Relaxed structures from a DFT study of CHCHCHCHCHCH adsorbed on Rh(111)

They can include metastable forms and reference structures, such as a clean host or a free molecule. Learned potentials proposed many of the starting structures, and made any amorphous part.

A slab (C6H6Rh64), relaxed in rev-vdW-DF2 with the first 32 atoms held:
76
Lattice="10.7803 0 0 -5.3901 9.336 0 0 0 22.5" pbc="T T F"
Rh 0 1.556 6
Rh 2.695 1.556 6
Rh 5.39 1.556 6
Rh 8.085 1.556 6
Rh -1.347 3.89 6
Rh 1.347 3.89 6
Rh 4.043 3.89 6
Rh 6.738 3.89 6
Rh -2.695 6.224 6
Rh 0 6.224 6
Rh 2.695 6.224 6
Rh 5.39 6.224 6
Rh -4.043 8.558 6
Rh -1.348 8.558 6
Rh 1.348 8.558 6
Rh 4.043 8.558 6
Rh 1.347 0.778 8.2
Rh 4.043 0.778 8.2
Rh 6.738 0.778 8.2
Rh 9.433 0.778 8.2
Rh 0 3.112 8.2
Rh 2.695 3.112 8.2
Rh 5.39 3.112 8.2
Rh 8.085 3.112 8.2
Rh -1.347 5.446 8.2
Rh 1.347 5.446 8.2
Rh 4.043 5.446 8.2
Rh 6.738 5.446 8.2
Rh -2.695 7.78 8.2
Rh 0 7.78 8.2
Rh 2.695 7.78 8.2
Rh 5.39 7.78 8.2
Rh 5.391 0.006 10.358
Rh 8.086 0.001 10.367
Rh 1.345 2.341 10.355
Rh 9.422 2.338 10.356
Rh 4.038 2.355 10.377
Rh 6.729 2.355 10.385
Rh 0.001 4.668 10.362
Rh 2.706 4.678 10.386
Rh 5.377 4.678 10.386
Rh 8.071 4.666 10.364
Rh -1.358 6.99 10.377
Rh 1.363 6.99 10.381
Rh 4.044 6.997 10.357
Rh 6.724 6.996 10.373
Rh -2.701 9.333 10.353
Rh 5.379 9.329 10.366
Rh 2.678 1.534 12.514
Rh 5.382 1.521 12.513
Rh -0.009 1.554 12.522
Rh 8.085 1.562 12.53
Rh -1.33 3.875 12.521
Rh 1.308 3.872 12.519
Rh -2.66 6.24 12.549
Rh -0.001 6.227 12.529
Rh -4.032 8.599 12.521
Rh -1.355 8.553 12.521
Rh 1.315 8.573 12.523
Rh 4.028 8.591 12.545
Rh 6.759 3.865 12.646
Rh 2.661 6.24 12.645
Rh 4.004 3.822 12.671
Rh 5.418 6.272 12.723
C 6.556 5.405 14.124
C 4.078 6.799 14.125
H -3.397 5.939 14.65
C 4.762 3.664 14.708
C 6.133 4.17 14.704
C 3.508 4.369 14.715
C 3.236 5.804 14.709
H 4.12 7.782 14.651
H 4.689 2.64 15.094
H 2.674 3.776 15.108
H 6.816 3.662 15.398
H 2.449 6.132 15.402

A slab (C6H6Rh64), relaxed in rev-vdW-DF2 with the first 32 atoms held:
76
Lattice="10.7803 0 0 -5.3901 9.336 0 0 0 22.5" pbc="T T F"
Rh 0 1.556 6
Rh 2.695 1.556 6
Rh 5.39 1.556 6
Rh 8.085 1.556 6
Rh -1.347 3.89 6
Rh 1.347 3.89 6
Rh 4.043 3.89 6
Rh 6.738 3.89 6
Rh -2.695 6.224 6
Rh 0 6.224 6
Rh 2.695 6.224 6
Rh 5.39 6.224 6
Rh -4.043 8.558 6
Rh -1.348 8.558 6
Rh 1.348 8.558 6
Rh 4.043 8.558 6
Rh 1.347 0.778 8.2
Rh 4.043 0.778 8.2
Rh 6.738 0.778 8.2
Rh 9.433 0.778 8.2
Rh 0 3.112 8.2
Rh 2.695 3.112 8.2
Rh 5.39 3.112 8.2
Rh 8.085 3.112 8.2
Rh -1.347 5.446 8.2
Rh 1.347 5.446 8.2
Rh 4.043 5.446 8.2
Rh 6.738 5.446 8.2
Rh -2.695 7.78 8.2
Rh 0 7.78 8.2
Rh 2.695 7.78 8.2
Rh 5.39 7.78 8.2
Rh 5.385 0.002 10.357
Rh 1.339 2.333 10.365
Rh 4.024 2.345 10.359
Rh 6.733 2.338 10.357
Rh 9.435 2.323 10.367
Rh -0.001 4.668 10.361
Rh 2.692 4.675 10.365
Rh 5.381 4.695 10.38
Rh 8.076 4.677 10.36
Rh -1.36 7.006 10.36
Rh 1.359 7.005 10.367
Rh 4.041 7.007 10.386
Rh 6.713 7.016 10.389
Rh -2.723 9.33 10.38
Rh 2.709 9.328 10.376
Rh 5.385 9.335 10.386
Rh 2.7 1.577 12.516
Rh 5.364 1.571 12.521
Rh 8.025 1.588 12.519
Rh -1.352 3.897 12.523
Rh 1.329 3.901 12.529
Rh 4.027 3.876 12.516
Rh 6.735 3.876 12.521
Rh -2.661 6.204 12.52
Rh -0.008 6.224 12.523
Rh -1.336 8.568 12.52
Rh 1.289 8.594 12.52
Rh -0.047 1.56 12.609
Rh 2.669 6.262 12.609
Rh 5.421 6.167 12.67
Rh -3.978 8.561 12.669
Rh 3.982 8.593 12.755
C 10.217 0.399 14.217
C 3.416 7.291 14.217
C 4.478 6.397 14.648
C -4.649 9.262 14.649
C 5.886 6.651 14.729
C -4.164 7.917 14.728
H 9.577 0.913 14.951
H 2.65 7.585 14.952
H 1.381 0.671 15.143
H 4.154 5.47 15.142
H 6.461 5.834 15.177
H -3.168 7.828 15.176

A slab (C6H6Rh64), relaxed in rev-vdW-DF2 with the first 32 atoms held:
76
Lattice="10.7803 0 0 -5.3901 9.336 0 0 0 22.5" pbc="T T F"
Rh 0 1.556 6
Rh 2.695 1.556 6
Rh 5.39 1.556 6
Rh 8.085 1.556 6
Rh -1.347 3.89 6
Rh 1.347 3.89 6
Rh 4.043 3.89 6
Rh 6.738 3.89 6
Rh -2.695 6.224 6
Rh 0 6.224 6
Rh 2.695 6.224 6
Rh 5.39 6.224 6
Rh -4.043 8.558 6
Rh -1.348 8.558 6
Rh 1.348 8.558 6
Rh 4.043 8.558 6
Rh 1.347 0.778 8.2
Rh 4.043 0.778 8.2
Rh 6.738 0.778 8.2
Rh 9.433 0.778 8.2
Rh 0 3.112 8.2
Rh 2.695 3.112 8.2
Rh 5.39 3.112 8.2
Rh 8.085 3.112 8.2
Rh -1.347 5.446 8.2
Rh 1.347 5.446 8.2
Rh 4.043 5.446 8.2
Rh 6.738 5.446 8.2
Rh -2.695 7.78 8.2
Rh 0 7.78 8.2
Rh 2.695 7.78 8.2
Rh 5.39 7.78 8.2
Rh 0.013 0.01 10.379
Rh 2.687 0.011 10.38
Rh -1.331 2.332 10.366
Rh 1.347 2.34 10.366
Rh 4.034 2.337 10.361
Rh 6.73 2.326 10.376
Rh -2.687 4.679 10.362
Rh -0.001 4.668 10.368
Rh 2.683 4.657 10.373
Rh 5.387 4.672 10.357
Rh -4.042 7.033 10.392
Rh -1.35 7.022 10.395
Rh 1.34 6.999 10.361
Rh 4.042 7.003 10.359
Rh -0.013 9.333 10.365
Rh 2.693 9.334 10.362
Rh 8.085 1.555 12.521
Rh -1.364 3.896 12.523
Rh 4.078 3.938 12.516
Rh 6.745 3.892 12.524
Rh -2.696 6.195 12.523
Rh 0.011 6.208 12.542
Rh 2.684 6.216 12.53
Rh 5.384 6.213 12.523
Rh 1.364 8.537 12.523
Rh 4.002 8.53 12.519
Rh -0.042 1.544 12.571
Rh 5.449 1.576 12.55
Rh 2.758 1.621 12.669
Rh 1.338 3.868 12.668
Rh -4.085 8.523 12.668
Rh -1.344 8.535 12.654
C 3.886 0.756 14.088
C 1.753 2.528 14.186
H 4.728 1.263 14.622
C 0.664 1.622 14.571
C 0.782 0.169 14.685
C -3.477 8.612 14.729
C -2.047 8.921 14.698
H 2.284 3.092 14.974
H 5.255 9.046 15.071
H -0.141 2.046 15.192
H -3.703 7.651 15.205
H -1.431 8.365 15.418

A slab (C6H6Rh64), relaxed in rev-vdW-DF2 with the first 32 atoms held:
76
Lattice="10.7803 0 0 -5.3901 9.336 0 0 0 22.5" pbc="T T F"
Rh 0 1.556 6
Rh 2.695 1.556 6
Rh 5.39 1.556 6
Rh 8.085 1.556 6
Rh -1.347 3.89 6
Rh 1.347 3.89 6
Rh 4.043 3.89 6
Rh 6.738 3.89 6
Rh -2.695 6.224 6
Rh 0 6.224 6
Rh 2.695 6.224 6
Rh 5.39 6.224 6
Rh -4.043 8.558 6
Rh -1.348 8.558 6
Rh 1.348 8.558 6
Rh 4.043 8.558 6
Rh 1.347 0.778 8.2
Rh 4.043 0.778 8.2
Rh 6.738 0.778 8.2
Rh 9.433 0.778 8.2
Rh 0 3.112 8.2
Rh 2.695 3.112 8.2
Rh 5.39 3.112 8.2
Rh 8.085 3.112 8.2
Rh -1.347 5.446 8.2
Rh 1.347 5.446 8.2
Rh 4.043 5.446 8.2
Rh 6.738 5.446 8.2
Rh -2.695 7.78 8.2
Rh 0 7.78 8.2
Rh 2.695 7.78 8.2
Rh 5.39 7.78 8.2
Rh 5.382 0.004 10.357
Rh -1.346 2.33 10.366
Rh 1.329 2.33 10.391
Rh 4.025 2.343 10.361
Rh 6.746 2.337 10.374
Rh -2.698 4.678 10.361
Rh 0.002 4.671 10.363
Rh 2.692 4.676 10.367
Rh 5.381 4.689 10.368
Rh -1.353 7.011 10.363
Rh 1.36 7.006 10.372
Rh 4.034 7.004 10.37
Rh 6.719 7.019 10.376
Rh -2.727 9.329 10.391
Rh 2.694 9.333 10.359
Rh 5.383 9.332 10.382
Rh 2.713 1.582 12.521
Rh 5.372 1.579 12.523
Rh -1.347 3.928 12.519
Rh 1.349 3.922 12.536
Rh 4.039 3.892 12.522
Rh 6.73 3.906 12.522
Rh -2.659 6.217 12.517
Rh 0.009 6.231 12.529
Rh -1.343 8.57 12.53
Rh 1.271 8.585 12.515
Rh 0.017 1.582 12.649
Rh 8.021 1.61 12.56
Rh 5.421 6.212 12.571
Rh 2.717 6.244 12.67
Rh -3.998 8.549 12.677
Rh 3.945 8.596 12.657
C 9.503 0.682 14.07
C 3.664 7.282 14.184
H 8.637 1.156 14.602
C 4.997 6.8 14.565
C 0.003 0.807 14.693
C 6.188 7.639 14.693
C -4.397 9.066 14.732
H 2.917 7.474 14.975
H -3.734 7.082 15.087
H 1.934 0.027 15.211
H 5.038 5.888 15.181
H 0.164 1.621 15.413

A slab (C6H6Rh64), relaxed in rev-vdW-DF2 with the first 32 atoms held:
76
Lattice="10.7803 0 0 -5.3901 9.336 0 0 0 22.5" pbc="T T F"
Rh 0 1.556 6
Rh 2.695 1.556 6
Rh 5.39 1.556 6
Rh 8.085 1.556 6
Rh -1.347 3.89 6
Rh 1.347 3.89 6
Rh 4.043 3.89 6
Rh 6.738 3.89 6
Rh -2.695 6.224 6
Rh 0 6.224 6
Rh 2.695 6.224 6
Rh 5.39 6.224 6
Rh -4.043 8.558 6
Rh -1.348 8.558 6
Rh 1.348 8.558 6
Rh 4.043 8.558 6
Rh 1.347 0.778 8.2
Rh 4.043 0.778 8.2
Rh 6.738 0.778 8.2
Rh 9.433 0.778 8.2
Rh 0 3.112 8.2
Rh 2.695 3.112 8.2
Rh 5.39 3.112 8.2
Rh 8.085 3.112 8.2
Rh -1.347 5.446 8.2
Rh 1.347 5.446 8.2
Rh 4.043 5.446 8.2
Rh 6.738 5.446 8.2
Rh -2.695 7.78 8.2
Rh 0 7.78 8.2
Rh 2.695 7.78 8.2
Rh 5.39 7.78 8.2
Rh 9.428 2.327 10.346
Rh 1.351 7.008 10.346
Rh 2.688 0 10.357
Rh 8.081 0.002 10.407
Rh 10.751 0.005 10.386
Rh 1.341 2.339 10.35
Rh 4.046 2.331 10.37
Rh 6.746 2.322 10.38
Rh -2.693 4.663 10.371
Rh -0.006 4.67 10.379
Rh 2.686 4.67 10.35
Rh 5.387 4.673 10.357
Rh -1.343 7.001 10.371
Rh 4.023 7.024 10.385
Rh 6.717 7.013 10.366
Rh 0.014 9.334 10.38
Rh 2.688 1.561 12.53
Rh 5.37 1.566 12.534
Rh 1.377 3.871 12.501
Rh 4.034 3.891 12.53
Rh 6.688 3.915 12.523
Rh -2.739 6.248 12.523
Rh 5.377 6.221 12.53
Rh -4.048 8.569 12.53
Rh -1.395 8.586 12.523
Rh 0.048 1.587 12.596
Rh 8.052 1.571 12.648
Rh -1.39 3.942 12.56
Rh -0.069 6.231 12.559
Rh 2.692 6.163 12.594
Rh 1.317 8.576 12.648
Rh 4.05 8.551 12.738
C -1.212 2.342 13.976
C 1.404 6.87 13.972
H -1.202 3.396 14.444
H 0.498 6.329 14.44
C 8.802 1.342 14.659
C 1.886 8.033 14.658
C 9.45 0.019 14.762
C 3.355 8.134 14.761
H 10.488 0.017 15.115
H 3.876 7.236 15.111
H 8.039 1.622 15.4
H 1.261 8.549 15.402
